Relaxed point defects in DyNdS2Cs2Se2 (Pm)

Each is one defect in a periodic cell, named by the atoms that it adds and removes. Nearby atoms may have rearranged, and its site needn't be the most stable one. Unless it was free, the lattice is the bulk crystal's, which may come from another functional.

Cs in place of one S atom (Cs13Dy6Nd6S11Se12, charge +3), loosely relaxed in r2SCAN+rVV10:
48
Lattice="-4.8531 0 -8.1892 0 -12.6001 0 -9.7011 0 8.1855" pbc="T T T"
Dy -4.854 -4.201 -8.103
Cs -2.646 -4.205 -4.354
Cs -6.108 -6.3 -4.164
Cs -6.108 -2.104 -4.16
Cs -6.056 -10.501 -4.087
Se -8.181 -10.5 -1.691
Se -1.3 -6.041 -1.739
Se -1.303 -2.353 -1.742
Se -4.843 -8.388 -1.601
Se -8.452 -6.342 -1.552
Se -12.209 -4.199 -1.555
Se -4.951 -4.203 -1.583
Se -4.842 -0.01 -1.598
Se -12.243 -12.512 -1.492
Se -1.053 -10.503 -1.527
Se -12.244 -8.486 -1.504
Se -8.454 -2.06 -1.547
Nd -10.473 -10.499 -0.273
Dy -0.232 -8 -0.337
Dy -0.23 -0.402 -0.33
Nd -3.601 -10.498 0.047
Nd -10.909 -6.312 0.031
Dy -7.344 -4.202 0.021
Nd -10.909 -2.09 0.037
Dy -7.181 -8.347 0.065
Nd -3.718 -6.244 0.074
Nd -3.722 -2.158 0.073
Dy -7.179 -0.052 0.064
S -2.227 -8.392 1.426
S -13.484 -6.411 1.397
S -13.485 -1.996 1.404
S -2.23 -0.007 1.426
S -9.659 -12.519 1.464
Cs -13.382 -10.488 1.472
S -6.071 -10.497 1.46
S -9.664 -8.48 1.466
S -6.136 -6.279 1.488
S -9.685 -4.201 1.512
S -2.362 -4.198 1.504
S -6.139 -2.12 1.488
Cs -8.413 -10.504 3.966
Cs -4.849 -8.365 3.989
Cs -8.44 -6.287 3.99
Cs -8.442 -2.112 3.993
Cs -4.856 -0.037 3.992
Cs -12.04 -8.276 4.127
Cs -4.845 -4.2 4.079
Cs -12.047 -0.12 4.125

Cs in place of one Se atom (Cs13Dy6Nd6S12Se11, charge +3), relaxed in r2SCAN+rVV10:
48
Lattice="-4.8531 0 -8.1892 0 -12.6001 0 -9.7011 0 8.1855" pbc="T T T"
Dy -4.67 -8.055 -7.882
Dy -4.67 -0.341 -7.878
Cs -6.127 -10.497 -4.204
Cs -6.087 -6.292 -4.207
Cs -6.089 -2.108 -4.205
Se -8.425 -6.286 -1.677
Se -12.2 -4.199 -1.7
Se -4.846 -4.196 -1.673
Se -8.427 -2.108 -1.675
Se -12.359 -12.579 -1.621
Se -4.813 -12.487 -1.618
Se -8.491 -10.497 -1.649
Cs -1.25 -10.505 -1.613
Se -4.818 -8.509 -1.621
Se -12.358 -8.419 -1.623
Se -1.102 -6.437 -1.598
Se -1.101 -1.957 -1.593
Nd -10.959 -10.498 -0.061
Dy -7.367 -8.354 -0.066
Nd -10.851 -6.248 -0.09
Nd -10.852 -2.149 -0.089
Dy -7.367 -0.04 -0.067
Nd -3.638 -6.309 -0.024
Dy -7.227 -4.197 -0.038
Nd -3.635 -2.088 -0.017
Nd -4.044 -10.497 0.33
S -2.301 -12.504 1.347
S -13.525 -10.496 1.338
S -2.3 -8.49 1.339
S -9.699 -8.385 1.401
S -6.12 -6.327 1.359
S -9.613 -4.198 1.384
S -2.323 -4.2 1.387
S -6.121 -2.064 1.361
S -9.7 -0.008 1.402
S -6.371 -10.495 1.51
S -13.294 -6.094 1.527
S -13.298 -2.308 1.524
Cs -8.517 -10.5 3.818
Cs -12.201 -8.259 3.803
Cs -12.205 -0.144 3.8
Cs -8.457 -6.288 3.897
Cs -4.856 -4.199 3.894
Cs -8.458 -2.111 3.898
Cs -4.91 -8.356 4.002
Cs -4.913 -0.039 4.003
Cs -11.963 -4.197 4.076
Dy -9.713 -4.201 8.108

Cs in place of one Nd atom (Cs13Dy6Nd5S12Se12, charge -2), relaxed in r2SCAN+rVV10:
48
Lattice="-4.8531 0 -8.1892 0 -12.6001 0 -9.7011 0 8.1855" pbc="T T T"
S -4.116 -10.499 -6.692
Cs -6.137 -10.501 -4.194
Cs -6.063 -6.349 -4.235
Cs -6.062 -2.051 -4.233
Se -12.342 -0.177 -1.753
Se -1.223 -10.495 -1.677
Se -4.849 -8.381 -1.652
Se -12.344 -8.226 -1.746
Se -4.926 -4.201 -1.692
Se -8.414 -2.096 -1.655
Se -4.85 -0.018 -1.655
Se -8.228 -10.497 -1.621
Se -8.413 -6.308 -1.649
Se -1.199 -6.253 -1.646
Se -12.137 -4.197 -1.554
Se -1.198 -2.15 -1.644
Dy -0.032 -12.586 -0.048
Nd -3.639 -10.502 -0.005
Dy -7.265 -8.392 0.02
Dy -0.033 -8.411 -0.042
Nd -10.898 -6.357 -0.014
Nd -3.635 -6.282 -0.019
Dy -7.279 -4.196 -0.017
Nd -3.636 -2.115 -0.02
Nd -10.893 -2.039 -0.013
Dy -7.268 -0.01 0.013
Cs -10.929 -10.504 0.241
S -13.419 -6.311 1.431
S -6.068 -6.236 1.428
S -9.653 -4.196 1.38
S -6.068 -2.157 1.431
S -13.419 -2.085 1.427
S -6.083 -10.504 1.454
S -2.434 -8.367 1.452
S -2.335 -4.196 1.48
S -2.431 -0.031 1.453
S -9.391 -8.073 1.624
S -9.385 -0.325 1.623
Cs -12.085 -12.584 3.908
Cs -12.087 -8.417 3.904
Cs -12.135 -4.205 3.93
Cs -8.496 -10.5 3.958
Cs -4.915 -8.432 4.046
Cs -8.45 -6.065 3.99
Cs -4.838 -4.199 3.995
Cs -8.447 -2.333 3.99
Cs -4.915 -12.571 4.05
Dy -9.696 -4.202 8.173

Cs in place of one Nd atom (Cs13Dy6Nd5S12Se12, charge -1, atomic moments summing to 0.6 μB), loosely relaxed in r2SCAN+rVV10:
48
Lattice="-4.8531 0 -8.1892 0 -12.6001 0 -9.7011 0 8.1855" pbc="T T T"
S -4.082 -10.502 -6.705
Cs -6.134 -10.505 -4.22
Cs -6.064 -6.335 -4.236
Cs -6.064 -2.07 -4.236
Se -12.354 -8.178 -1.753
Se -1.207 -10.502 -1.658
Se -4.868 -8.386 -1.655
Se -4.919 -4.199 -1.699
Se -1.191 -2.146 -1.654
Se -12.346 -0.211 -1.738
Se -4.878 -0.018 -1.65
Se -8.214 -10.49 -1.619
Se -8.42 -6.317 -1.631
Se -1.185 -6.256 -1.649
Se -12.148 -4.193 -1.569
Se -8.419 -2.085 -1.627
Nd -3.653 -10.501 -0.004
Dy -0.058 -8.395 -0.025
Nd -10.884 -6.331 0.016
Nd -3.638 -6.271 -0.028
Dy -7.257 -4.203 -0.029
Dy -0.008 -4.195 0.005
Nd -10.875 -2.065 0.031
Nd -3.632 -2.131 -0.026
Dy -0.06 -0.011 -0.022
Cs -10.93 -10.496 0.144
Dy -7.24 -8.365 0.051
Dy -7.248 -0.035 0.055
S -2.432 -8.366 1.443
S -13.416 -6.304 1.423
S -6.063 -6.238 1.437
S -9.633 -4.203 1.392
S -6.065 -2.16 1.435
S -13.415 -2.092 1.43
S -2.435 -0.035 1.446
S -6.089 -10.499 1.469
S -2.342 -4.202 1.474
S -9.405 -8.108 1.616
S -9.41 -0.291 1.613
Cs -12.103 -12.589 3.92
Cs -12.1 -8.418 3.916
Cs -12.145 -4.203 3.935
Cs -4.902 -12.587 4.026
Cs -8.501 -10.51 3.956
Cs -4.902 -8.411 4.02
Cs -8.457 -6.061 3.963
Cs -4.815 -4.2 3.994
Cs -8.456 -2.315 3.968

Cs in place of one Dy atom (Cs13Dy5Nd6S12Se12, charge -2), relaxed in r2SCAN+rVV10:
48
Lattice="-4.8531 0 -8.1892 0 -12.6001 0 -9.7011 0 8.1855" pbc="T T T"
Cs -4.872 0 -7.926
Cs -6.027 -10.518 -4.284
Cs -6.056 -6.302 -4.259
Cs -6.026 -2.085 -4.282
Se -4.945 -12.599 -1.685
Se -1.324 -10.253 -1.742
Se -12.156 -8.4 -1.678
Se -4.945 -8.363 -1.66
Se -8.465 -6.3 -1.668
Se -12.154 -4.201 -1.681
Se -4.943 -4.236 -1.66
Se -1.324 -2.348 -1.749
Se -11.924 0 -1.688
Se -8.398 -10.478 -1.635
Se -8.397 -2.121 -1.636
Se -1.13 -6.298 -1.545
Nd -10.902 -10.485 0.008
Nd -3.662 -10.501 -0.036
Dy -14.543 -8.408 -0.011
Dy -7.285 -8.39 -0.022
Nd -10.916 -6.299 -0.015
Nd -3.632 -6.3 -0.011
Dy -14.54 -4.19 -0.01
Dy -7.283 -4.21 -0.022
Nd -10.901 -2.115 0.006
Nd -3.661 -2.097 -0.039
Dy -7.291 0 -0.012
S -6.19 -10.468 1.411
S -13.413 -6.299 1.363
S -6.106 -6.298 1.443
S -6.189 -2.129 1.409
S -9.589 -8.353 1.453
S -2.388 -8.402 1.471
S -9.588 -4.244 1.453
S -2.386 -4.192 1.467
S -9.619 0.001 1.472
S -2.879 -12.599 1.605
S -13.145 -10.075 1.619
S -13.143 -2.521 1.615
Cs -8.538 -10.522 4.016
Cs -4.86 -8.454 3.96
Cs -12.099 -8.149 4.005
Cs -8.484 -6.3 3.977
Cs -12.099 -4.453 4.001
Cs -4.856 -4.148 3.959
Cs -8.536 -2.078 4.016
Cs -12.122 0.001 3.992
Cs -4.95 -0.002 4.005

Cs in place of one Dy atom (Cs13Dy5Nd6S12Se12, charge -1, atomic moments summing to 0.6 μB), relaxed in r2SCAN+rVV10:
48
Lattice="-4.8531 0 -8.1892 0 -12.6001 0 -9.7011 0 8.1855" pbc="T T T"
Cs -4.901 -12.591 -8.049
Cs -6.04 -10.524 -4.268
Cs -6.046 -2.083 -4.266
Cs -6.068 -6.306 -4.245
Se -11.921 -12.59 -1.701
Se -1.33 -10.151 -1.746
Se -12.165 -8.398 -1.655
Se -4.927 -8.369 -1.665
Se -8.451 -6.303 -1.671
Se -12.163 -4.2 -1.655
Se -4.933 -4.237 -1.662
Se -1.32 -2.436 -1.727
Se -4.916 -0.004 -1.672
Se -8.401 -10.486 -1.637
Se -1.139 -6.293 -1.57
Se -8.408 -2.117 -1.634
Nd -10.883 -10.483 0.012
Nd -3.708 -10.493 0.004
Dy -14.508 -8.377 0.042
Dy -7.285 -8.391 -0.03
Nd -10.884 -6.299 -0.029
Nd -3.655 -6.301 0.009
Dy -7.284 -4.213 -0.028
Nd -10.889 -2.114 0.013
Nd -3.707 -2.112 0.007
Dy -7.298 -0.003 -0.019
Dy -14.499 -4.218 0.054
S -6.195 -10.473 1.413
S -13.385 -6.302 1.392
S -6.116 -6.302 1.433
S -6.199 -2.132 1.413
S -9.615 -12.599 1.479
S -9.585 -8.358 1.451
S -2.376 -8.399 1.465
S -9.591 -4.237 1.453
S -2.376 -4.206 1.466
S -13.168 -10.127 1.611
S -13.174 -2.467 1.601
S -2.859 -0.002 1.601
Cs -8.514 -10.502 3.997
Cs -4.864 -8.451 3.965
Cs -12.113 -8.136 3.954
Cs -8.461 -6.298 3.97
Cs -12.116 -4.43 3.962
Cs -4.861 -4.159 3.966
Cs -8.512 -2.092 4.002
Cs -12.126 -0.01 3.973
Cs -4.951 -0.008 3.998

Nd in place of one S atom (Cs12Dy6Nd7S11Se12, charge +1, atomic moments summing to 1 μB), relaxed in r2SCAN+rVV10:
48
Lattice="-4.8531 0 -8.1892 0 -12.6001 0 -9.7011 0 8.1855" pbc="T T T"
Dy -4.844 -0.002 -8.169
Dy -4.867 -8.391 -8.114
Dy -4.874 -4.213 -8.116
Cs -5.996 -10.46 -4.296
Cs -6.018 -2.146 -4.287
Cs -2.488 -8.424 -4.159
Cs -6.147 -6.303 -4.169
Cs -2.475 -4.168 -4.162
Se -4.675 -12.596 -1.818
Se -8.494 -10.395 -1.822
Se -8.504 -2.199 -1.778
Se -12.173 -0.01 -1.671
Se -4.945 -8.419 -1.603
Se -8.533 -6.307 -1.604
Se -1.166 -6.303 -1.571
Se -4.944 -4.185 -1.608
Se -1.188 -2.116 -1.55
Se -1.189 -10.482 -1.542
Se -12.15 -8.329 -1.514
Se -12.156 -4.278 -1.505
Dy -7.166 -12.59 -0.701
Nd -10.89 -10.517 -0.04
Nd -3.647 -10.503 0.013
Dy -7.344 -8.391 -0.043
Nd -3.684 -6.3 0.001
Dy -7.34 -4.23 -0.044
Nd -10.924 -2.107 -0.004
Nd -3.645 -2.099 0.005
Nd -10.909 -6.304 0.152
S -6.302 -10.639 1.321
S -6.3 -1.968 1.302
S -13.356 -10.519 1.418
S -6.2 -6.304 1.405
S -13.387 -2.082 1.433
S -9.62 -8.482 1.519
S -2.417 -8.4 1.475
S -13.439 -6.302 1.524
S -2.42 -4.2 1.476
S -9.616 -4.138 1.514
S -2.38 -0.002 1.462
Nd -8.177 -0.021 2.159
Cs -4.964 -8.355 3.921
Cs -4.961 -4.244 3.938
Cs -4.822 -0.015 3.933
Cs -12.026 -12.587 3.964
Cs -8.5 -6.302 4.016
Cs -8.526 -10.149 4.309
Cs -8.516 -2.466 4.286

Nd in place of one S atom (Cs12Dy6Nd7S11Se12, charge +3, atomic moments summing to 1 μB), loosely relaxed in r2SCAN+rVV10:
48
Lattice="-4.8531 0 -8.1892 0 -12.6001 0 -9.7011 0 8.1855" pbc="T T T"
Cs -6.083 -10.452 -4.272
Cs -6.098 -2.156 -4.264
Cs -2.556 -8.439 -4.144
Cs -6.106 -6.305 -4.144
Cs -2.559 -4.163 -4.141
Se -4.225 -0.009 -2.031
Se -12.271 -0.001 -1.708
Se -1.134 -10.454 -1.592
Se -5.02 -8.457 -1.55
Se -12.247 -8.251 -1.629
Se -1.273 -6.304 -1.564
Se -12.244 -4.35 -1.615
Se -5.02 -4.152 -1.552
Se -1.133 -2.15 -1.593
Se -8.511 -6.297 -1.532
Se -8.54 -10.702 -1.418
Se -8.536 -1.889 -1.394
Dy -6.552 -12.587 -0.889
Nd -11.215 -10.379 -0.123
Nd -11.218 -2.215 -0.116
Nd -3.52 -10.459 -0.002
Dy -7.359 -8.403 0.042
Nd -3.753 -6.303 0.038
Dy -7.351 -4.202 0.048
Nd -3.52 -2.149 -0.003
Dy -0.065 -0.002 0.008
Dy -0.085 -8.336 0.055
Nd -10.945 -6.306 0.148
Dy -0.094 -4.268 0.059
S -6.241 -10.765 1.283
S -6.226 -1.845 1.287
S -13.477 -10.506 1.442
S -13.484 -2.096 1.447
Nd -8.407 -0.025 1.353
S -9.719 -8.574 1.481
S -2.429 -8.378 1.497
S -13.449 -6.3 1.497
S -6.246 -6.303 1.505
S -2.434 -4.226 1.502
S -9.723 -4.031 1.476
S -2.406 -0.002 1.475
Cs -11.776 -12.599 3.73
Cs -4.867 -8.438 4.027
Cs -8.68 -6.301 3.962
Cs -4.868 -4.166 4.031
Cs -4.85 -0.005 3.964
Cs -8.477 -10.272 4.155
Cs -8.48 -2.34 4.158

Nd in place of one S atom (Cs12Dy6Nd7S11Se12, charge +5), loosely relaxed in r2SCAN+rVV10:
48
Lattice="-4.8531 0 -8.1892 0 -12.6001 0 -9.7011 0 8.1855" pbc="T T T"
Dy -4.879 -4.196 -7.995
Cs -5.527 -10.503 -4.529
Cs -2.672 -4.198 -4.233
Cs -6.144 -6.312 -4.089
Cs -6.15 -2.084 -4.085
Se -7.671 -10.498 -2.061
Se -4.777 -8.4 -1.575
Se -1.293 -6.045 -1.631
Se -1.293 -2.351 -1.633
Se -4.772 0.001 -1.58
Se -12.3 -12.425 -1.458
Se -12.294 -8.583 -1.481
Se -8.525 -6.399 -1.512
Se -12.265 -4.193 -1.517
Se -5.038 -4.199 -1.542
Se -8.535 -1.976 -1.504
Se -0.85 -10.502 -1.129
Nd -10.044 -10.508 -0.977
Dy -0.315 -7.963 -0.114
Dy -0.319 -0.442 -0.11
Dy -7.087 -8.339 -0.019
Dy -7.408 -4.197 0.045
Dy -7.068 -0.059 -0.016
Nd -3.603 -10.501 0.141
Nd -10.958 -6.294 0.06
Nd -3.758 -6.197 0.118
Nd -3.755 -2.198 0.117
Nd -10.957 -2.107 0.076
Nd -12.371 -10.488 0.754
S -10.041 -12.205 1.277
S -10.033 -8.792 1.259
S -6.165 -10.494 1.447
S -2.371 -8.326 1.52
S -13.452 -6.452 1.521
S -6.226 -6.297 1.49
S -9.75 -4.206 1.545
S -6.222 -2.099 1.494
S -13.456 -1.948 1.528
S -2.376 -0.07 1.525
S -2.375 -4.198 1.572
Cs -8.541 -10.497 3.901
Cs -4.856 -8.333 3.923
Cs -4.862 -0.068 3.927
Cs -8.501 -6.31 4.029
Cs -8.508 -2.083 4.026
Cs -4.87 -4.193 4.109
Cs -11.994 -8.31 4.23
Cs -11.999 -0.074 4.245

Nd in place of one S atom (Cs12Dy6Nd7S11Se12, charge -1, atomic moments summing to 1 μB), relaxed in r2SCAN+rVV10:
48
Lattice="-4.8531 0 -8.1892 0 -12.6001 0 -9.7011 0 8.1855" pbc="T T T"
Nd -5.072 -10.526 -6.514
Cs -5.954 -6.324 -4.237
Cs -5.937 -2.055 -4.238
Cs -6.35 -10.45 -3.678
Se -1.208 -6.136 -1.767
Se -1.219 -2.292 -1.77
Se -12.075 -8.351 -1.736
Se -12.122 -4.193 -1.681
Se -12.072 -0.042 -1.732
Se -4.896 -12.596 -1.565
Se -4.878 -8.382 -1.568
Se -8.343 -6.325 -1.603
Se -4.86 -4.208 -1.624
Se -8.339 -2.079 -1.609
Se -8.561 -10.498 -1.434
Se -0.963 -10.499 -1.398
Nd -10.839 -6.287 -0.03
Nd -3.569 -6.301 0.03
Dy -14.516 -4.203 -0.035
Dy -7.196 -4.195 -0.002
Nd -10.841 -2.111 -0.036
Nd -3.577 -2.1 0.025
Nd -11.069 -10.496 0.104
Nd -3.609 -10.503 0.063
Dy -7.273 -8.399 0.085
Dy -7.282 0 0.083
S -2.193 -8.385 1.429
S -13.328 -6.224 1.386
S -9.586 -4.198 1.426
S -13.329 -2.16 1.382
S -2.199 -0.034 1.401
S -6.073 -10.498 1.511
S -9.65 -8.372 1.504
S -6.062 -6.294 1.48
S -2.283 -4.187 1.5
S -6.077 -2.105 1.476
S -9.655 -0.016 1.504
Cs -8.448 -6.244 3.929
Cs -12.183 -4.198 3.859
Cs -8.449 -2.145 3.93
Cs -8.5 -10.499 3.984
Cs -4.752 -8.397 3.979
Cs -12.094 -8.334 4.008
Cs -4.751 -4.201 3.999
Cs -12.089 -0.059 4.027
Cs -4.737 0.001 3.978
Dy -9.625 -8.035 7.924
Dy -9.647 -0.373 7.901

Nd in place of one S atom (Cs12Dy6Nd7S11Se12, charge -3), loosely relaxed in r2SCAN+rVV10:
48
Lattice="-4.8531 0 -8.1892 0 -12.6001 0 -9.7011 0 8.1855" pbc="T T T"
Cs -6.086 -10.514 -4.238
Cs -6.031 -6.306 -4.226
Cs -6.089 -2.098 -4.239
Cs -2.688 -0.022 -4.176
Se -8.416 -10.456 -1.696
Se -4.872 -8.417 -1.679
Se -4.869 -4.193 -1.672
Se -8.417 -2.156 -1.709
Se -12.227 -0.004 -1.692
Se -1.142 -10.495 -1.621
Se -12.125 -8.4 -1.569
Se -8.417 -6.303 -1.643
Se -1.153 -6.303 -1.641
Se -12.123 -4.189 -1.565
Se -1.15 -2.11 -1.615
Se -4.898 -0.001 -1.634
Dy -7.315 -0.013 -0.093
Nd -3.631 -10.514 -0.004
Dy -14.527 -8.415 -0.006
Dy -7.28 -8.434 -0.011
Nd -10.858 -6.295 0.038
Nd -3.622 -6.304 -0.033
Dy -14.523 -4.183 -0.004
Dy -7.286 -4.169 -0.015
Nd -3.635 -2.089 0
Dy -14.508 0 -0.009
Nd -10.875 -10.599 0.065
Nd -10.86 -1.993 0.083
S -13.481 -10.474 1.45
S -6.079 -10.466 1.421
S -6.1 -6.302 1.409
S -13.487 -2.131 1.448
S -6.088 -2.141 1.423
S -9.57 -8.355 1.485
S -2.363 -8.382 1.467
S -13.381 -6.302 1.461
S -9.564 -4.238 1.49
S -2.368 -4.225 1.464
S -2.376 -0.002 1.48
Nd -9.675 -0.007 2.078
Cs -12.059 -8.485 3.922
Cs -12.061 -4.124 3.922
Cs -4.863 -8.388 3.977
Cs -8.439 -6.306 3.98
Cs -4.867 -4.227 3.977
Cs -4.942 -0.008 3.956
Cs -8.353 -10.296 4.087
Cs -8.37 -2.309 4.102

Nd in place of one S atom (Cs12Dy6Nd7S11Se12, charge +2, atomic moments summing to 0.4 μB), loosely relaxed in r2SCAN+rVV10:
48
Lattice="-4.8531 0 -8.1892 0 -12.6001 0 -9.7011 0 8.1855" pbc="T T T"
Dy -4.856 -0.003 -8.164
Dy -4.891 -8.372 -8.107
Dy -4.892 -4.233 -8.104
Cs -6.002 -10.451 -4.296
Cs -6.009 -2.157 -4.294
Cs -6.141 -6.305 -4.157
Cs -2.505 -8.426 -4.146
Cs -2.506 -4.184 -4.146
Se -8.507 -10.434 -1.755
Se -4.599 -0.004 -1.85
Se -8.509 -2.168 -1.745
Se -12.191 -0.004 -1.699
Se -4.962 -8.43 -1.584
Se -8.54 -6.302 -1.58
Se -1.177 -6.303 -1.568
Se -4.962 -4.177 -1.583
Se -1.176 -10.48 -1.546
Se -12.166 -8.294 -1.519
Se -12.169 -4.308 -1.516
Se -1.175 -2.127 -1.547
Dy -7.07 -12.599 -0.782
Nd -10.983 -10.469 -0.08
Nd -10.988 -2.141 -0.076
Nd -3.61 -10.497 0.007
Dy -7.348 -8.378 -0.035
Nd -3.691 -6.304 0.008
Dy -7.346 -4.227 -0.032
Nd -3.609 -2.11 0.006
Nd -10.91 -6.302 0.187
S -6.308 -10.672 1.318
S -6.307 -1.934 1.317
S -13.369 -10.521 1.422
S -6.215 -6.302 1.417
S -13.374 -2.083 1.426
S -9.64 -8.526 1.509
S -2.419 -8.399 1.483
S -13.44 -6.302 1.528
S -2.421 -4.206 1.483
S -9.641 -4.077 1.509
S -2.379 -0.002 1.466
Nd -8.123 -0.005 2.122
Cs -4.936 -8.366 3.934
Cs -4.936 -4.241 3.939
Cs -11.945 -0.004 3.93
Cs -4.781 -0.005 3.945
Cs -8.531 -6.301 3.999
Cs -8.525 -10.13 4.308
Cs -8.522 -2.48 4.303

Nd in place of one S atom (Cs12Dy6Nd7S11Se12, charge +4, atomic moments summing to 0.5 μB), relaxed in r2SCAN+rVV10:
48
Lattice="-4.8531 0 -8.1892 0 -12.6001 0 -9.7011 0 8.1855" pbc="T T T"
Dy -4.889 -4.197 -8.03
Cs -5.642 -10.497 -4.497
Cs -2.643 -4.199 -4.213
Cs -6.139 -6.326 -4.104
Cs -6.144 -2.069 -4.1
Cs -2.348 -0.103 -3.952
Se -7.642 -10.499 -2.005
Se -4.793 -8.375 -1.571
Se -1.278 -6.088 -1.618
Se -1.28 -2.304 -1.611
Se -4.793 -0.023 -1.567
Se -8.526 -6.376 -1.521
Se -12.249 -4.193 -1.537
Se -5.025 -4.198 -1.543
Se -8.531 -2.013 -1.514
Se -12.321 -12.407 -1.404
Se -12.318 -8.594 -1.416
Se -1.004 -10.501 -1.319
Nd -10.113 -10.502 -1.066
Dy -0.307 -8.044 -0.101
Dy -0.309 -0.352 -0.091
Dy -7.131 -8.369 -0.011
Dy -7.127 -0.024 -0.008
Nd -3.631 -10.496 0.106
Nd -10.967 -6.299 0.056
Nd -3.752 -6.219 0.113
Dy -7.393 -4.199 0.057
Nd -3.753 -2.178 0.119
Nd -10.964 -2.098 0.069
Nd -12.138 -10.501 1.002
S -9.885 -12.245 1.249
S -9.88 -8.75 1.233
S -6.156 -10.495 1.473
S -2.389 -8.346 1.515
S -13.456 -6.427 1.504
S -6.224 -6.305 1.49
S -9.75 -4.203 1.543
S -6.228 -2.089 1.492
S -13.461 -1.974 1.51
S -2.397 -0.047 1.52
S -2.371 -4.198 1.564
Cs -8.54 -10.5 3.919
Cs -4.837 -8.327 3.904
Cs -4.848 -0.068 3.907
Cs -8.513 -6.34 4.021
Cs -8.52 -2.056 4.022
Cs -4.88 -4.196 4.085
Cs -12.04 -8.295 4.231

Nd in place of one S atom (Cs12Dy6Nd7S11Se12, charge -2, atomic moments summing to 0.6 μB), loosely relaxed in r2SCAN+rVV10:
48
Lattice="-4.8531 0 -8.1892 0 -12.6001 0 -9.7011 0 8.1855" pbc="T T T"
Nd -5.055 -10.548 -6.48
Cs -5.931 -2.064 -4.251
Cs -5.951 -6.318 -4.24
Cs -6.351 -10.445 -3.658
Se -1.21 -6.136 -1.756
Se -1.225 -2.291 -1.784
Se -12.072 -8.34 -1.734
Se -12.124 -4.192 -1.697
Se -12.072 -0.033 -1.742
Se -4.892 -12.595 -1.58
Se -4.879 -8.382 -1.57
Se -8.346 -6.312 -1.614
Se -4.851 -4.197 -1.644
Se -8.336 -2.081 -1.611
Se -8.55 -10.508 -1.41
Se -0.964 -10.503 -1.391
Nd -10.834 -6.264 -0.03
Nd -3.584 -6.292 0.031
Dy -7.185 -4.2 0.005
Nd -10.84 -2.114 -0.036
Nd -3.586 -2.103 0.026
Nd -11.06 -10.49 0.089
Nd -3.615 -10.502 0.058
Dy -7.269 -8.392 0.087
Dy -7.265 -0.012 0.092
S -2.182 -8.401 1.443
S -13.331 -6.216 1.382
S -13.329 -2.158 1.388
S -2.195 -0.031 1.393
S -6.08 -10.502 1.521
S -9.658 -8.375 1.498
S -6.066 -6.298 1.491
S -9.581 -4.194 1.451
S -2.29 -4.198 1.504
S -6.079 -2.114 1.494
S -9.655 -0.023 1.511
Cs -12.177 -4.194 3.845
Cs -8.444 -6.247 3.918
Cs -8.451 -2.149 3.927
Cs -8.498 -10.497 3.973
Cs -4.773 -8.383 3.973
Cs -12.108 -8.309 3.999
Cs -4.749 -4.2 3.991
Cs -12.094 -0.078 4.031
Cs -4.754 -0.019 3.975
Dy -9.62 -8.036 7.926
Dy -9.645 -0.39 7.89
Dy -9.668 -4.184 8.157

Nd in place of one Se atom (Cs12Dy6Nd7S12Se11, charge +1, atomic moments summing to 0.9 μB), loosely relaxed in r2SCAN+rVV10:
48
Lattice="-4.8531 0 -8.1892 0 -12.6001 0 -9.7011 0 8.1855" pbc="T T T"
Cs -6.067 -2.41 -4.566
Cs -6.059 -10.197 -4.516
Cs -6.043 -6.295 -4.264
Cs -9.619 -4.231 -4.161
Cs -2.521 -0.017 -4.208
Nd -6.2 -0.009 -2.227
Se -4.935 -8.484 -1.695
Se -12.12 -8.402 -1.657
Se -1.144 -6.302 -1.714
Se -12.124 -4.203 -1.657
Se -4.931 -4.07 -1.699
Se -12.148 -0.002 -1.653
Se -1.188 -10.524 -1.627
Se -8.369 -6.296 -1.59
Se -1.224 -2.075 -1.614
Se -8.264 -10.625 -1.494
Se -8.271 -1.983 -1.502
Nd -3.646 -6.3 -0.133
Nd -10.914 -10.506 -0.001
Nd -3.639 -10.516 0.001
Dy -7.228 -8.373 0.045
Nd -10.874 -6.303 -0.004
Nd -10.915 -2.099 -0.003
Nd -3.669 -2.056 0.047
Dy -7.228 -4.212 0.051
Dy -7.355 -0.006 0.633
S -2.386 -8.345 1.336
S -2.396 -4.252 1.333
S -13.387 -10.484 1.36
S -9.604 -8.416 1.427
S -13.41 -6.296 1.368
S -6.045 -6.294 1.42
S -9.606 -4.187 1.43
S -13.39 -2.126 1.355
S -2.349 -12.587 1.479
S -6.082 -10.421 1.585
S -6.096 -2.187 1.638
S -9.821 -0.005 1.616
Cs -12.114 -8.433 3.929
Cs -8.418 -6.305 3.928
Cs -12.099 -4.186 3.925
Cs -4.842 -12.588 4.02
Cs -8.538 -10.453 4.043
Cs -4.762 -8.374 4.013
Cs -8.562 -2.149 4.051
Dy -9.693 -8.389 8.1
Dy -9.699 -4.214 8.092
Dy -9.706 -0.001 8.146

Nd in place of one Se atom (Cs12Dy6Nd7S12Se11, charge +3, atomic moments summing to 1 μB), loosely relaxed in r2SCAN+rVV10:
48
Lattice="-4.8531 0 -8.1892 0 -12.6001 0 -9.7011 0 8.1855" pbc="T T T"
Cs -6.056 -10.305 -4.394
Cs -6.061 -2.293 -4.391
Cs -5.876 -6.302 -4.211
Cs -2.751 -0.003 -4.017
Se -12.115 -8.37 -1.681
Se -8.327 -6.295 -1.685
Se -1.132 -6.3 -1.687
Se -12.118 -4.228 -1.678
Se -12.135 -0.001 -1.663
Se -1.116 -10.518 -1.632
Se -4.824 -8.613 -1.645
Se -4.827 -3.988 -1.648
Se -1.12 -2.082 -1.625
Se -8.356 -10.724 -1.495
Se -8.349 -1.872 -1.489
Nd -6.059 -12.588 -1.445
Dy -7.223 -8.404 -0.057
Nd -3.609 -6.3 -0.118
Dy -7.217 -4.194 -0.05
Nd -11.043 -10.453 0.008
Nd -10.813 -6.3 -0.027
Nd -11.041 -2.144 0.009
Dy -14.493 0 -0.018
Nd -3.355 -10.421 0.133
Nd -3.36 -2.182 0.138
Dy -7.946 -0.005 0.795
S -6.044 -10.747 1.189
S -6.043 -1.857 1.207
S -6.064 -6.303 1.344
S -13.437 -10.451 1.403
S -9.534 -8.45 1.376
S -2.301 -8.281 1.446
S -13.312 -6.299 1.371
S -9.535 -4.149 1.377
S -13.438 -2.146 1.403
S -2.301 -4.32 1.453
S -2.247 0.001 1.543
S -10.246 -12.595 1.806
Cs -12.026 -8.432 3.916
Cs -8.444 -6.301 3.898
Cs -12.031 -4.171 3.919
Cs -8.469 -10.435 4.03
Cs -4.825 -8.438 3.95
Cs -4.828 -4.162 3.951
Cs -8.48 -2.164 4.033
Cs -4.859 -0.001 3.967
Dy -9.629 -8.338 8.123
Dy -9.633 -4.263 8.127
